Relaxed crystal structures

Sr2CaF6 (Immm), relaxed in r2SCAN0:
{"group": "Immm", "cell": {"a": 4.001, "b": 5.664, "c": 11.963}, "sites": [["Sr", "4i", 0, 0, 0.3349], ["Ca", "2a", 0, 0, 0], ["F", "4h", 0, 0.2635, 0.5], ["F", "8l", 0, 0.2431, 0.1611]]}

Rb2SiF6 (Fm-3m), relaxed in r2SCAN0:
{"group": "Fm-3m", "cell": {"a": 8.37}, "sites": [["Rb", "8c", 0.25, 0.25, 0.25], ["Si", "4a", 0, 0, 0], ["F", "24e", 0.2011, 0, 0]]}

Li2SiF6 (P-31m), relaxed in r2SCAN0:
{"group": "P-31m", "cell": {"a": 4.664, "c": 4.21}, "sites": [["Li", "2d", "1/3", "2/3", 0.5], ["Si", "1a", 0, 0, 0], ["F", "6k", 0.2954, 0, 0.2307]]}

Mg2BeF6 (P-31m), relaxed in r2SCAN0:
{"group": "P-31m", "cell": {"a": 4.807, "c": 4.097}, "sites": [["Mg", "2d", "1/3", "2/3", 0.5], ["Be", "1a", 0, 0, 0], ["F", "6k", 0.3095, 0, 0.2429]]}

K2SiF6 (P-3m1), relaxed in r2SCAN0:
{"group": "P-3m1", "cell": {"a": 5.47, "c": 4.549}, "sites": [["K", "2d", "1/3", "2/3", 0.6971], ["Si", "1a", 0, 0, 0], ["F", "6i", 0.1465, -0.1465, 0.2099]]}

K2GeF6 (P-3m1), relaxed in r2SCAN0:
{"group": "P-3m1", "cell": {"a": 5.587, "c": 4.589}, "sites": [["K", "2d", "1/3", "2/3", 0.6987], ["Ge", "1a", 0, 0, 0], ["F", "6i", 0.1529, -0.1529, 0.2186]]}
